Relaxed structures: Cmcm Gd3NbO7(100) on Fd-3m Si(110)

1 cell of Gd3NbO7(100) on 4 of Si(110), with [001] along [1-10]; the film is strained by +3.0% and +2.2% in the plane and −0.5% along its normal. The learned potential PET-MAD placed the film on the substrate, for up to three pairs of terminations. DFT then relaxed up to 6 Å on each side of the interface, with the rest of the substrate held and the rest of the film rigid, and the same atoms of each slab alone.

The interface (30 Gd, 8 H, 10 Nb, 70 O and 96 Si atoms), relaxed in r2SCAN+rVV10:
214
Lattice="7.6806 0 0 0 10.862 0 0 0 56" pbc="T T F"
H 0.008 2.223 6.857
H 3.848 2.223 6.857
H 1.932 4.58 6.857
H 5.772 4.58 6.857
H 0.008 7.654 6.857
H 3.848 7.654 6.857
H 1.932 10.011 6.857
H 5.772 10.011 6.857
Si 1.927 0.02 8.073
Si 5.768 0.02 8.073
Si 0.008 1.355 8.074
Si 3.849 1.355 8.074
Si 1.927 5.451 8.073
Si 5.768 5.451 8.073
Si 0.008 6.786 8.074
Si 3.849 6.786 8.074
Si 0.006 2.723 9.973
Si 3.846 2.723 9.973
Si 1.927 4.077 9.972
Si 5.767 4.077 9.972
Si 0.006 8.154 9.973
Si 3.846 8.154 9.973
Si 1.927 9.508 9.972
Si 5.767 9.508 9.972
Si 1.922 0.004 11.887
Si 5.763 0.004 11.887
Si 0.004 1.359 11.886
Si 3.844 1.359 11.886
Si 1.922 5.435 11.887
Si 5.763 5.435 11.887
Si 0.004 6.79 11.886
Si 3.844 6.79 11.886
Si 0 2.716 13.8
Si 3.84 2.716 13.8
Si 1.92 4.073 13.8
Si 5.76 4.073 13.8
Si 0 8.146 13.8
Si 3.84 8.146 13.8
Si 1.92 9.504 13.8
Si 5.76 9.504 13.8
Si 1.92 0 15.721
Si 5.76 0 15.721
Si 0 1.358 15.721
Si 3.84 1.358 15.721
Si 1.92 5.431 15.721
Si 5.76 5.431 15.721
Si 0 6.789 15.721
Si 3.84 6.789 15.721
Si 0 2.716 17.641
Si 3.84 2.716 17.641
Si 1.92 4.073 17.641
Si 5.76 4.073 17.641
Si 0 8.146 17.641
Si 3.84 8.146 17.641
Si 1.92 9.504 17.641
Si 5.76 9.504 17.641
Si 1.92 0 19.561
Si 5.76 0 19.561
Si 0 1.358 19.561
Si 3.84 1.358 19.561
Si 1.92 5.431 19.561
Si 5.76 5.431 19.561
Si 0 6.789 19.561
Si 3.84 6.789 19.561
Si 0 2.716 21.481
Si 3.84 2.716 21.481
Si 1.92 4.073 21.481
Si 5.76 4.073 21.481
Si 0 8.146 21.481
Si 3.84 8.146 21.481
Si 1.92 9.504 21.481
Si 5.76 9.504 21.481
Si 1.92 0 23.401
Si 5.76 0 23.401
Si 0 1.358 23.401
Si 3.84 1.358 23.401
Si 1.92 5.431 23.401
Si 5.76 5.431 23.401
Si 0 6.789 23.401
Si 3.84 6.789 23.401
Si 3.838 2.727 25.346
Si 1.927 4.097 25.337
Si 5.778 4.05 25.299
Si 7.661 8.131 25.339
Si 1.908 9.476 25.264
Si 5.738 9.495 25.306
Si 0.021 2.693 25.383
Si 3.829 8.121 25.36
Si 5.705 0.049 27.212
Si 5.757 5.384 27.206
Si 1.933 10.806 27.155
Si 3.768 1.382 27.301
Si 1.94 5.41 27.293
Si 3.886 6.791 27.318
Si 7.678 6.757 27.264
Si 0.011 1.309 27.356
Si 5.683 9.195 28.738
Si 2.162 9.368 28.937
Si 5.609 4.07 29.122
Si 0.123 8.314 29.095
Si 3.685 2.804 29.216
Si 7.595 2.802 29.217
Si 1.835 4.249 29.325
Si 3.917 7.907 29.474
O 0.074 7.608 30.582
O 3.705 1.953 30.744
Gd 1.721 0.637 30.759
O 7.624 2.041 30.799
Gd 7.164 5.563 30.915
O 0.734 4.399 32.314
O 1.442 10.084 32.304
O 5.752 3.163 32.549
O 5.903 6.409 32.483
O 1.919 1.983 32.725
Nb 3.877 2.579 32.66
Nb 7.68 2.726 32.809
Gd 4.079 7.833 32.764
Gd 0.107 8.303 32.752
O 5.755 9.301 32.783
O 1.959 7.109 32.994
O 3.54 4.104 33.658
O 4.113 1.234 33.892
O 7.458 1.267 34.085
Gd 1.918 0.097 34.297
Gd 5.658 5.112 34.296
Gd 1.684 5.41 34.325
O 7.587 3.81 34.471
Gd 5.726 10.507 34.556
O 3.552 9.359 34.729
O 4.161 6.725 34.815
O 7.311 6.699 34.901
O 0.287 9.418 34.912
O 1.989 4.158 36.218
O 5.704 1.139 36.284
O 1.822 1.253 36.275
Gd 7.524 2.521 36.26
O 5.599 3.973 36.313
O 1.846 7.38 36.284
Nb 3.678 8.012 36.269
Nb 7.541 8.044 36.253
O 5.712 8.776 36.266
Gd 3.734 2.653 36.563
O 4.071 6.644 37.597
O 3.489 9.443 37.603
O 7.424 6.705 37.761
O 0.118 9.369 37.782
Gd 1.895 5.488 37.995
Gd 5.635 10.608 38.002
Gd 1.796 0.047 38.225
Gd 5.733 5.169 38.222
O 3.961 1.282 38.442
O 3.584 3.948 38.461
O 7.328 1.209 38.623
O 0.23 4.018 38.63
Gd 7.591 8.01 39.704
Nb 7.517 2.635 39.917
O 1.843 1.898 39.962
Nb 3.675 2.592 39.999
O 5.684 3.32 39.954
O 5.716 6.494 39.957
O 1.847 6.686 39.959
O 5.686 9.394 39.959
O 1.88 9.587 39.961
Gd 3.751 8.066 40.208
O 4.071 1.213 41.294
O 3.489 4.012 41.3
O 7.424 1.274 41.457
O 0.118 3.938 41.478
Gd 1.895 0.057 41.691
Gd 5.635 5.177 41.698
Gd 1.796 5.478 41.922
Gd 5.733 10.6 41.918
O 3.961 6.713 42.138
O 3.584 9.379 42.158
O 7.328 6.64 42.319
O 0.23 9.449 42.327
Gd 7.591 2.579 43.4
Nb 7.517 8.066 43.613
O 5.716 1.063 43.653
O 1.847 1.255 43.655
O 5.686 3.963 43.656
O 1.88 4.156 43.658
O 1.843 7.329 43.658
Nb 3.675 8.024 43.696
O 5.684 8.751 43.65
Gd 3.751 2.635 43.904
O 4.167 6.668 45.013
O 0.323 9.38 45.063
O 3.427 9.367 45.067
O 7.355 6.745 45.165
Gd 1.944 5.547 45.386
Gd 5.555 10.578 45.434
Gd 1.819 0.111 45.632
Gd 5.748 5.137 45.578
O 3.872 1.263 45.678
O 3.566 3.942 45.824
O 0.245 4.063 45.954
O 7.294 1.151 46.1
Gd 0.158 8.199 46.917
O 5.798 9.025 46.914
O 1.979 6.921 47.04
O 5.702 3.278 47.085
Nb 0.022 2.666 47.156
O 1.846 1.991 47.304
Nb 3.76 2.549 47.316
Gd 4.058 7.753 47.339
O 1.556 9.881 47.565
O 5.625 6.113 47.662
O 4.294 1.015 48.284
O 3.718 3.709 48.807
O 7.474 3.195 48.94
Gd 5.681 4.461 48.927
Gd 2.87 10.477 49.065
O 3.736 8.704 49.229

The strained slab of Cmcm Gd3NbO7(100) alone (30 Gd, 10 Nb and 70 O atoms), relaxed in r2SCAN+rVV10:
110
Lattice="7.6806 0 0 0 10.862 0 0 0 32" pbc="T T F"
O 7.632 7.209 6.606
Gd 1.792 0.873 6.896
O 3.641 2.072 6.929
Gd 6.81 5.396 6.92
O 7.631 1.949 7.027
O 1.656 10.029 8.143
O 0.63 4.458 8.197
O 5.47 6.194 8.345
Gd 0.19 8.298 8.469
O 5.746 3.252 8.581
Nb 3.938 2.546 8.716
O 1.898 1.955 8.844
Nb 0.001 2.692 8.789
O 5.81 9.207 8.772
O 1.962 7.101 9.008
Gd 4.025 7.85 8.954
O 3.489 4.046 9.766
O 4.137 1.123 9.878
O 7.418 1.232 10.071
Gd 1.92 0.05 10.301
Gd 5.631 5.067 10.318
Gd 1.641 5.377 10.329
O 7.6 3.827 10.47
Gd 5.781 10.464 10.543
O 3.547 9.327 10.742
O 4.183 6.712 10.862
O 7.249 6.679 10.865
O 0.314 9.379 10.89
O 1.822 1.205 12.248
Gd 7.52 2.507 12.24
O 1.95 4.125 12.236
Nb 7.563 8.01 12.217
O 5.704 1.099 12.275
O 5.584 3.935 12.316
O 1.839 7.34 12.269
Nb 3.695 7.998 12.308
O 5.707 8.747 12.266
Gd 3.712 2.634 12.552
O 4.059 6.622 13.597
O 3.477 9.421 13.602
O 7.412 6.683 13.76
O 0.106 9.347 13.781
Gd 1.883 5.465 13.994
Gd 5.623 10.586 14.001
Gd 1.784 0.025 14.224
Gd 5.721 5.147 14.221
O 3.949 1.26 14.441
O 3.572 3.926 14.46
O 7.316 1.187 14.622
O 0.218 3.996 14.63
Gd 7.579 7.988 15.703
Nb 7.504 2.613 15.916
O 1.831 1.876 15.961
Nb 3.663 2.57 15.998
O 5.672 3.298 15.953
O 5.704 6.472 15.956
O 1.835 6.664 15.958
O 5.674 9.372 15.959
O 1.868 9.565 15.961
Gd 3.739 8.043 16.207
O 4.059 1.191 17.293
O 3.477 3.99 17.299
O 7.412 1.252 17.456
O 0.106 3.916 17.477
Gd 1.883 0.035 17.69
Gd 5.623 5.155 17.698
Gd 1.784 5.456 17.921
Gd 5.721 10.578 17.917
O 3.949 6.691 18.137
O 3.572 9.357 18.157
O 7.316 6.618 18.318
O 0.218 9.427 18.326
Gd 7.579 2.557 19.399
Nb 7.504 8.044 19.612
O 5.672 8.729 19.649
O 5.704 1.041 19.652
O 1.835 1.233 19.654
O 5.674 3.941 19.655
O 1.868 4.134 19.657
O 1.831 7.307 19.657
Nb 3.663 8.001 19.695
Gd 3.739 2.612 19.904
O 4.155 6.646 21.012
O 3.415 9.345 21.066
O 0.311 9.357 21.062
O 7.343 6.723 21.164
Gd 1.932 5.525 21.385
Gd 5.543 10.556 21.433
Gd 1.807 0.088 21.632
Gd 5.736 5.115 21.577
O 3.86 1.241 21.677
O 3.553 3.92 21.823
O 0.233 4.041 21.953
O 7.282 1.129 22.099
Gd 0.145 8.177 22.916
O 5.786 9.003 22.913
O 1.966 6.899 23.039
O 5.69 3.256 23.085
Nb 0.01 2.644 23.155
O 1.834 1.969 23.303
Nb 3.748 2.527 23.315
Gd 4.046 7.731 23.338
O 1.544 9.858 23.565
O 5.613 6.091 23.661
O 4.282 0.993 24.283
O 3.706 3.687 24.806
O 7.462 3.173 24.939
Gd 5.668 4.439 24.926
Gd 2.858 10.454 25.064
O 3.724 8.682 25.228

The interface (30 Gd, 8 H, 10 Nb, 70 O and 96 Si atoms), relaxed in r2SCAN+rVV10:
214
Lattice="7.6806 0 0 0 10.862 0 0 0 56" pbc="T T F"
H 0.008 2.223 7.196
H 3.848 2.223 7.196
H 1.932 4.58 7.195
H 5.772 4.58 7.195
H 0.008 7.654 7.196
H 3.848 7.654 7.196
H 1.932 10.011 7.195
H 5.772 10.011 7.195
Si 1.927 0.02 8.411
Si 5.768 0.02 8.411
Si 0.008 1.355 8.412
Si 3.849 1.355 8.412
Si 1.927 5.451 8.411
Si 5.768 5.451 8.411
Si 0.008 6.786 8.412
Si 3.849 6.786 8.412
Si 0.006 2.723 10.312
Si 3.846 2.723 10.312
Si 1.927 4.077 10.31
Si 5.767 4.077 10.31
Si 0.006 8.154 10.312
Si 3.846 8.154 10.312
Si 1.927 9.508 10.31
Si 5.767 9.508 10.31
Si 1.922 0.004 12.225
Si 5.763 0.004 12.225
Si 0.004 1.359 12.224
Si 3.844 1.359 12.224
Si 1.922 5.435 12.225
Si 5.763 5.435 12.225
Si 0.004 6.79 12.224
Si 3.844 6.79 12.224
Si 0 2.716 14.139
Si 3.84 2.716 14.139
Si 1.92 4.073 14.139
Si 5.76 4.073 14.139
Si 0 8.146 14.139
Si 3.84 8.146 14.139
Si 1.92 9.504 14.139
Si 5.76 9.504 14.139
Si 1.92 0 16.059
Si 5.76 0 16.059
Si 0 1.358 16.059
Si 3.84 1.358 16.059
Si 1.92 5.431 16.059
Si 5.76 5.431 16.059
Si 0 6.789 16.059
Si 3.84 6.789 16.059
Si 0 2.716 17.979
Si 3.84 2.716 17.979
Si 1.92 4.073 17.979
Si 5.76 4.073 17.979
Si 0 8.146 17.979
Si 3.84 8.146 17.979
Si 1.92 9.504 17.979
Si 5.76 9.504 17.979
Si 1.92 0 19.899
Si 5.76 0 19.899
Si 0 1.358 19.899
Si 3.84 1.358 19.899
Si 1.92 5.431 19.899
Si 5.76 5.431 19.899
Si 0 6.789 19.899
Si 3.84 6.789 19.899
Si 0 2.716 21.819
Si 3.84 2.716 21.819
Si 1.92 4.073 21.819
Si 5.76 4.073 21.819
Si 0 8.146 21.819
Si 3.84 8.146 21.819
Si 1.92 9.504 21.819
Si 5.76 9.504 21.819
Si 1.92 0 23.739
Si 5.76 0 23.739
Si 0 1.358 23.739
Si 3.84 1.358 23.739
Si 1.92 5.431 23.739
Si 5.76 5.431 23.739
Si 0 6.789 23.739
Si 3.84 6.789 23.739
Si 7.649 2.734 25.626
Si 1.899 4.049 25.62
Si 3.831 2.711 25.656
Si 5.732 4.094 25.666
Si 0.033 8.109 25.711
Si 3.816 8.171 25.657
Si 1.906 9.541 25.708
Si 5.791 9.466 25.657
Si 5.806 0.107 27.469
Si 3.755 6.681 27.477
Si 1.934 0.12 27.609
Si 3.887 1.432 27.629
Si 0.017 1.489 27.603
Si 1.898 5.273 27.604
Si 5.702 5.372 27.646
Si 7.648 6.673 27.622
Si 3.759 8.21 29.236
Si 5.6 9.435 29.207
Si 7.655 2.929 29.459
Si 2.107 3.83 29.458
Si 7.594 8.147 29.483
Si 1.774 9.576 29.498
Si 4.081 2.527 29.669
Si 5.699 4.271 29.688
Gd 2.201 6.354 30.73
Gd 7.002 0.508 30.796
O 4.149 7.587 30.777
O 5.133 10.03 30.752
O 0.278 7.608 31.078
O 1.329 10.163 31.057
Gd 0.882 3.427 32.414
Nb 4.664 8.864 32.437
O 6.62 1.724 32.452
O 2.252 5.264 32.475
Gd 4.85 3.257 32.681
O 2.697 8.302 32.691
Nb 0.827 8.87 32.733
O 6.654 9.525 32.669
O 2.754 2.397 32.909
O 6.706 4.465 32.945
O 5.04 7.433 33.592
O 4.323 10.273 33.632
O 0.622 7.537 34.072
O 1.027 10.235 34.058
Gd 6.525 0.49 34.289
Gd 2.848 6.342 34.257
Gd 2.728 0.966 34.486
Gd 6.617 5.91 34.481
O 4.414 4.735 34.709
O 4.94 2.056 34.77
O 0.487 2.066 34.879
O 1.211 4.854 35.012
Gd 0.829 8.849 36.144
O 2.745 2.701 36.244
Nb 0.777 3.446 36.187
Nb 4.617 3.426 36.249
O 6.57 4.152 36.234
O 6.559 7.397 36.242
O 2.742 7.504 36.233
O 6.585 10.201 36.247
O 2.756 10.319 36.242
Gd 4.655 8.862 36.539
O 4.951 2.03 37.568
O 4.368 4.829 37.574
O 0.623 2.091 37.731
O 0.997 4.755 37.752
Gd 2.775 0.873 37.965
Gd 6.515 5.994 37.972
Gd 6.613 0.555 38.192
Gd 2.675 6.294 38.196
O 4.84 7.53 38.412
O 4.464 10.196 38.432
O 0.527 7.456 38.593
O 1.11 10.266 38.601
Gd 0.79 3.396 39.674
O 6.595 1.88 39.927
O 2.727 2.072 39.929
O 6.566 4.78 39.93
O 2.76 4.973 39.932
O 2.723 8.146 39.932
Nb 0.716 8.883 39.887
O 6.564 9.568 39.924
Nb 4.554 8.84 39.97
Gd 4.631 3.451 40.178
O 4.951 7.46 41.264
O 4.368 10.26 41.27
O 0.623 7.522 41.428
O 0.997 10.186 41.449
Gd 6.515 0.563 41.669
Gd 2.775 6.304 41.662
Gd 2.675 0.863 41.892
Gd 6.613 5.986 41.889
O 4.84 2.099 42.109
O 4.464 4.765 42.129
O 0.527 2.025 42.29
O 1.11 4.835 42.298
Gd 0.79 8.827 43.371
O 2.723 2.715 43.629
Nb 0.716 3.452 43.584
O 6.564 4.137 43.621
O 6.595 7.311 43.624
O 2.727 7.503 43.626
O 6.566 10.211 43.627
O 2.76 10.404 43.629
Nb 4.554 3.409 43.666
Gd 4.631 8.882 43.875
O 5.058 2.152 45.045
O 4.257 4.74 45.046
O 0.491 2.111 45.11
O 1.138 4.725 45.121
Gd 6.647 0.462 45.547
Gd 2.695 0.75 45.452
Gd 6.596 6.117 45.457
Gd 2.658 6.393 45.55
O 4.825 7.53 45.767
O 4.487 10.218 45.774
O 0.61 7.477 45.874
O 1.017 10.23 45.865
Gd 0.794 3.404 46.887
Gd 4.636 3.461 46.908
O 2.749 2.316 47.01
O 6.55 4.55 47.015
O 2.747 8.26 47.214
O 6.574 9.462 47.219
Nb 0.822 8.859 47.385
Nb 4.66 8.872 47.386
O 6.581 1.736 47.558
O 2.807 5.128 47.559
O 4.548 10.262 48.645
O 0.778 7.488 48.707
O 4.772 7.502 48.666
O 0.873 10.226 48.705
Gd 6.57 0.13 48.85
Gd 2.765 6.735 48.851

The strained slab of Cmcm Gd3NbO7(100) alone (30 Gd, 10 Nb and 70 O atoms), relaxed in r2SCAN+rVV10:
110
Lattice="7.6806 0 0 0 10.862 0 0 0 32" pbc="T T F"
Gd 6.481 0.046 7.025
Gd 2.671 6.68 7.012
O 4.67 7.506 7.214
O 0.816 10.101 7.196
O 0.614 7.361 7.277
O 4.431 10.256 7.36
O 6.614 1.659 8.338
O 2.742 5.06 8.32
Nb 0.707 8.771 8.527
Nb 4.547 8.808 8.585
O 2.633 8.18 8.695
O 6.48 9.398 8.695
O 2.552 2.219 8.873
O 6.427 4.5 8.86
Gd 0.597 3.269 9.018
Gd 4.444 3.439 8.999
O 0.527 7.444 10.129
O 4.743 7.442 10.108
O 0.9 10.126 10.102
O 4.373 10.117 10.18
Gd 6.421 0.395 10.367
Gd 2.658 6.322 10.355
Gd 2.669 0.69 10.488
Gd 6.452 6.016 10.493
O 4.843 2.068 10.788
O 4.203 4.678 10.836
O 0.293 2.057 10.928
O 1.066 4.644 10.868
Gd 0.71 8.79 12.09
O 2.625 2.637 12.293
Nb 0.811 3.347 12.317
Nb 4.655 3.377 12.346
O 6.475 4.096 12.291
O 6.496 7.317 12.319
O 2.601 7.405 12.291
O 6.505 10.166 12.294
O 2.573 10.263 12.321
Gd 4.55 8.784 12.402
O 4.838 1.955 13.622
O 4.255 4.754 13.628
O 0.51 2.016 13.785
O 0.884 4.68 13.806
Gd 2.662 0.798 14.019
Gd 6.402 5.919 14.027
Gd 6.5 0.48 14.246
Gd 2.563 6.22 14.25
O 4.728 7.455 14.466
O 4.351 10.121 14.486
O 0.414 7.382 14.647
O 0.997 10.191 14.655
Gd 0.677 3.321 15.728
Nb 0.603 8.808 15.941
O 6.482 1.805 15.981
O 2.614 1.997 15.983
O 6.453 4.705 15.984
O 2.647 4.898 15.986
O 2.61 8.071 15.986
Nb 4.442 8.765 16.024
O 6.451 9.493 15.978
Gd 4.518 3.376 16.232
O 4.838 7.386 17.319
O 4.255 10.185 17.324
O 0.51 7.447 17.482
O 0.884 10.111 17.503
Gd 6.402 0.488 17.723
Gd 2.662 6.229 17.716
Gd 2.563 0.789 17.946
Gd 6.5 5.911 17.943
O 4.728 2.024 18.163
O 4.351 4.69 18.183
O 0.414 1.951 18.344
O 0.997 4.76 18.352
Gd 0.677 8.752 19.425
Nb 0.603 3.377 19.638
O 2.61 2.64 19.683
Nb 4.442 3.334 19.72
O 6.451 4.062 19.675
O 6.482 7.236 19.678
O 2.614 7.428 19.68
O 6.453 10.136 19.681
O 2.647 10.329 19.683
Gd 4.518 8.807 19.929
O 4.945 2.077 21.099
O 4.144 4.665 21.1
O 0.378 2.037 21.164
O 1.025 4.65 21.175
Gd 2.582 0.675 21.506
Gd 6.483 6.042 21.511
Gd 6.534 0.387 21.601
Gd 2.546 6.319 21.604
O 4.712 7.455 21.821
O 4.374 10.143 21.828
O 0.497 7.402 21.928
O 0.905 10.155 21.919
Gd 0.681 3.329 22.941
Gd 4.523 3.386 22.962
O 2.637 2.241 23.064
O 6.438 4.476 23.069
O 2.635 8.185 23.268
O 6.461 9.388 23.273
Nb 0.709 8.784 23.439
Nb 4.547 8.797 23.439
O 6.469 1.661 23.612
O 2.695 5.054 23.613
O 4.66 7.427 24.72
O 4.435 10.187 24.699
O 0.665 7.413 24.761
O 0.76 10.152 24.759
Gd 6.457 0.056 24.904
Gd 2.653 6.66 24.905

The interface (30 Gd, 8 H, 10 Nb, 70 O and 96 Si atoms), relaxed in r2SCAN+rVV10:
214
Lattice="7.6806 0 0 0 10.862 0 0 0 56" pbc="T T F"
H 0.008 2.223 7.064
H 3.848 2.223 7.064
H 1.932 4.58 7.064
H 5.772 4.58 7.064
H 0.008 7.654 7.064
H 3.848 7.654 7.064
H 1.932 10.011 7.064
H 5.772 10.011 7.064
Si 1.927 0.02 8.28
Si 5.768 0.02 8.28
Si 0.008 1.355 8.281
Si 3.849 1.355 8.281
Si 1.927 5.451 8.28
Si 5.768 5.451 8.28
Si 0.008 6.786 8.281
Si 3.849 6.786 8.281
Si 0.006 2.723 10.18
Si 3.846 2.723 10.18
Si 1.927 4.077 10.179
Si 5.767 4.077 10.179
Si 0.006 8.154 10.18
Si 3.846 8.154 10.18
Si 1.927 9.508 10.179
Si 5.767 9.508 10.179
Si 1.922 0.004 12.094
Si 5.763 0.004 12.094
Si 0.004 1.359 12.093
Si 3.844 1.359 12.093
Si 1.922 5.435 12.094
Si 5.763 5.435 12.094
Si 0.004 6.79 12.093
Si 3.844 6.79 12.093
Si 0 2.716 14.007
Si 3.84 2.716 14.007
Si 1.92 4.073 14.007
Si 5.76 4.073 14.007
Si 0 8.146 14.007
Si 3.84 8.146 14.007
Si 1.92 9.504 14.007
Si 5.76 9.504 14.007
Si 1.92 0 15.927
Si 5.76 0 15.927
Si 0 1.358 15.927
Si 3.84 1.358 15.927
Si 1.92 5.431 15.927
Si 5.76 5.431 15.927
Si 0 6.789 15.927
Si 3.84 6.789 15.927
Si 0 2.716 17.848
Si 3.84 2.716 17.848
Si 1.92 4.073 17.848
Si 5.76 4.073 17.848
Si 0 8.146 17.848
Si 3.84 8.146 17.848
Si 1.92 9.504 17.848
Si 5.76 9.504 17.848
Si 1.92 0 19.768
Si 5.76 0 19.768
Si 0 1.358 19.768
Si 3.84 1.358 19.768
Si 1.92 5.431 19.768
Si 5.76 5.431 19.768
Si 0 6.789 19.768
Si 3.84 6.789 19.768
Si 0 2.716 21.688
Si 3.84 2.716 21.688
Si 1.92 4.073 21.688
Si 5.76 4.073 21.688
Si 0 8.146 21.688
Si 3.84 8.146 21.688
Si 1.92 9.504 21.688
Si 5.76 9.504 21.688
Si 1.92 0 23.608
Si 5.76 0 23.608
Si 0 1.358 23.608
Si 3.84 1.358 23.608
Si 1.92 5.431 23.608
Si 5.76 5.431 23.608
Si 0 6.789 23.608
Si 3.84 6.789 23.608
Si 0.016 2.734 25.496
Si 3.81 2.756 25.495
Si 1.911 4.117 25.55
Si 5.749 4.065 25.533
Si 0.008 8.148 25.496
Si 5.75 9.5 25.549
Si 3.851 8.104 25.601
Si 1.95 9.491 25.561
Si 7.64 6.722 27.342
Si 5.764 0.146 27.369
Si 0.057 1.382 27.387
Si 3.81 1.399 27.419
Si 5.728 5.345 27.502
Si 1.931 5.402 27.539
Si 1.944 10.838 27.504
Si 3.854 6.752 27.594
Si 7.526 8.287 29
Si 3.895 3.042 29.051
Si 5.68 9.625 29.201
Si 0.056 2.607 29.339
Si 1.853 9.365 29.371
Si 1.9 4.052 29.528
Si 5.881 4.079 29.536
Si 3.92 8.182 29.522
Gd 0.254 6.124 30.722
O 5.722 10.235 30.787
O 1.518 10.055 30.869
O 4.529 7.876 31.078
Gd 7.477 0.577 31.42
O 1.833 7.353 31.696
O 3.446 2.259 32.455
O 7.266 5.178 32.507
O 7.165 8.35 32.511
Nb 5.324 8.968 32.51
O 7.224 2.331 32.691
Gd 5.263 3.698 32.723
Nb 1.583 8.908 32.656
Gd 1.661 3.628 32.823
O 3.466 4.933 32.861
O 3.377 9.499 32.949
O 5.666 10.634 33.437
O 0.986 10.721 33.359
Gd 3.372 0.746 33.986
O 5.149 7.799 34.099
Gd 7.223 6.576 34.245
Gd 3.282 6.323 34.449
O 1.521 7.929 34.35
Gd 7.214 1.183 34.593
O 1.71 2.286 34.754
O 5.03 2.279 34.833
O 1.258 4.983 34.774
O 5.635 4.961 34.871
O 3.414 10.432 36.15
Nb 5.24 3.638 36.211
Gd 5.263 8.975 36.228
O 7.19 10.489 36.191
O 7.222 2.931 36.274
Nb 1.433 3.604 36.266
O 3.385 4.31 36.26
O 3.449 7.578 36.315
O 7.143 7.649 36.303
Gd 1.468 8.988 36.474
O 1.759 2.191 37.569
O 1.176 4.99 37.575
O 5.111 2.253 37.733
O 5.486 4.917 37.754
Gd 7.264 1.035 37.967
Gd 3.323 6.156 37.974
Gd 3.421 0.717 38.194
Gd 7.164 6.456 38.197
O 1.648 7.692 38.414
O 1.271 10.358 38.434
O 5.016 7.618 38.595
O 5.598 10.427 38.603
Gd 5.278 3.558 39.676
O 3.403 2.042 39.929
O 7.215 2.234 39.931
O 3.373 4.942 39.932
O 7.249 5.134 39.934
O 7.211 8.307 39.934
Nb 5.204 9.045 39.889
O 3.372 9.73 39.926
Nb 1.362 9.002 39.971
Gd 1.438 3.613 40.18
O 1.759 7.622 41.266
O 1.176 10.421 41.272
O 5.111 7.684 41.429
O 5.486 10.348 41.45
Gd 3.323 0.725 41.67
Gd 7.264 6.466 41.663
Gd 7.164 1.025 41.894
Gd 3.421 6.148 41.89
O 1.648 2.261 42.11
O 1.271 4.927 42.13
O 5.016 2.187 42.291
O 5.598 4.996 42.299
Gd 5.278 8.989 43.372
O 7.211 2.877 43.63
Nb 5.204 3.614 43.585
O 3.372 4.299 43.622
O 3.403 7.473 43.625
O 7.215 7.665 43.627
O 3.373 10.373 43.628
O 7.249 10.565 43.63
Nb 1.362 3.571 43.668
Gd 1.438 9.044 43.876
O 1.936 2.317 44.994
O 1.201 4.899 45.112
O 5.598 4.92 45.079
O 5.047 2.219 45.151
Gd 3.274 6.139 45.325
Gd 3.393 0.623 45.544
Gd 7.048 0.764 45.488
O 5.431 9.997 45.491
O 1.586 7.641 45.667
Gd 7.225 6.504 45.8
O 1.251 10.332 45.798
O 4.864 7.326 46.568
O 7.372 2.339 46.944
Gd 5.593 3.623 46.885
Gd 1.472 3.481 46.98
O 3.386 9.759 47.074
O 7.244 8.481 47.219
O 3.54 4.824 47.303
Nb 1.492 8.979 47.349
Nb 5.458 9.241 47.322
O 7.195 5.024 47.402
O 3.015 1.841 47.624
O 5.549 0.14 47.946
O 2.178 7.455 48.245
Gd 4.063 6.639 48.459
Gd 3.438 0.189 48.809
O 1.466 10.14 48.802
O 4.792 8.618 49.017
